Relaxed structures: In0.8125Ga0.1875P/In0.6875Al0.3125As0.875P0.125 on In0.625Al0.375As(001)

Each layer is strained to the substrate's lattice, and an alloy is one quasirandom cell.

Bulk In0.6875Al0.3125As0.875P0.125, strained in its (001) plane (5 Al, 14 As, 11 In and 2 P atoms), relaxed in r2SCAN+rVV10:
32
Lattice="8.3835 0 0 0 8.3835 0 0 0 11.8391" pbc="T T T"
In 0.013 0.067 0.623
In 4.177 0.024 0.651
In 8.357 4.135 0.661
Al 4.223 4.169 0.689
As 2.19 4.174 2.086
P 6.195 4.184 2.062
As 2.075 0.012 2.206
As 6.306 0.004 2.179
In 6.296 6.208 3.648
In 2.089 2.134 3.699
In 6.291 2.172 3.652
In 2.083 6.245 3.696
As 4.194 2.101 5.196
As 4.202 6.282 5.223
As 8.381 2.212 5.259
As 8.37 6.171 5.284
In 0.015 0.013 6.729
Al 0.016 4.176 6.734
In 4.177 0.021 6.752
In 4.172 4.171 6.759
As 6.394 4.081 8.156
As 1.988 4.184 8.243
As 6.287 0.109 8.274
As 2.098 0.005 8.359
Al 2.097 6.248 9.634
In 6.283 6.252 9.621
Al 2.051 2.135 9.664
Al 6.338 2.132 9.656
P 8.38 2.112 10.931
As 4.201 2.217 10.99
As 0.095 6.282 11.025
As 4.099 6.169 11.084

A superlattice of the two layers (6 Al, 21 As, 5 Ga, 37 In and 27 P atoms), relaxed in r2SCAN:
96
Lattice="8.3835 0 0 0 8.3835 0 0 0 34.7389" pbc="T T T"
In 8.353 4.222 0.728
In 4.226 8.345 0.723
In 8.334 8.347 0.732
Ga 4.22 4.23 0.755
P 2.192 4.203 2.026
P 6.19 4.301 2.137
P 2.101 8.378 2.12
P 6.264 8.266 2.249
In 2.136 2.13 3.514
In 6.249 2.126 3.532
In 2.126 6.257 3.531
Ga 6.245 6.247 3.552
P 8.281 6.273 4.835
P 0.005 2.101 4.905
P 4.189 2.196 5.024
P 4.282 6.19 4.95
Ga 4.213 4.208 6.322
In 8.37 4.205 6.32
In 4.208 8.368 6.337
In 8.365 8.363 6.326
P 2.201 4.205 7.647
P 6.188 4.19 7.678
P 6.279 0.004 7.797
P 2.103 8.379 7.767
In 2.137 2.139 9.179
In 6.254 2.136 9.19
In 2.134 6.252 9.17
In 6.252 6.251 9.181
P 8.38 2.105 10.598
P 0.005 6.278 10.567
P 4.204 2.2 10.709
P 4.19 6.189 10.676
Ga 4.209 4.215 12.027
In 8.371 4.209 12.031
In 4.202 8.368 12.037
In 8.37 8.365 12.042
P 2.208 4.193 13.332
P 6.182 4.285 13.402
P 2.108 0.004 13.47
P 6.27 8.28 13.52
In 2.152 2.147 14.849
In 6.243 2.127 14.817
In 2.143 6.241 14.841
Ga 6.24 6.245 14.804
P 8.265 6.248 16.09
P 8.376 2.126 16.198
P 4.315 6.184 16.252
P 4.214 2.197 16.361
In 8.351 8.348 17.544
Al 4.275 4.217 17.645
In 8.313 4.22 17.635
In 4.23 8.353 17.66
As 2.195 4.24 18.989
P 6.192 4.203 19.072
As 2.057 8.343 19.109
As 6.334 8.376 19.193
In 2.08 2.139 20.548
In 6.3 2.176 20.624
In 2.089 6.246 20.667
In 6.292 6.209 20.653
As 4.16 2.102 22.108
As 0.032 2.216 22.184
As 4.193 6.285 22.203
As 8.381 6.172 22.251
In 0.024 0.024 23.664
In 4.165 0.041 23.694
Al 0.025 4.169 23.672
In 4.16 4.154 23.703
As 6.398 4.074 25.083
As 6.29 0.113 25.199
As 1.979 4.182 25.186
As 2.092 0.007 25.302
In 6.29 6.252 26.547
Al 2.039 2.134 26.594
Al 6.345 2.13 26.582
Al 2.087 6.248 26.567
P 8.379 2.102 27.869
As 4.197 2.227 27.882
As 4.093 6.161 27.994
As 0.096 6.292 27.976
In 4.166 0.035 29.358
In 0.023 0.077 29.431
In 8.363 4.127 29.428
Al 4.213 4.158 29.432
P 6.181 4.17 30.789
As 6.256 0.015 30.913
As 2.197 4.136 30.854
As 2.127 0.045 30.981
In 6.245 6.204 32.344
In 6.232 2.174 32.392
In 2.129 6.241 32.406
In 2.143 2.136 32.54
As 8.361 6.273 33.871
As 8.33 2.104 33.953
As 4.208 6.172 33.991
As 4.244 2.209 34.094
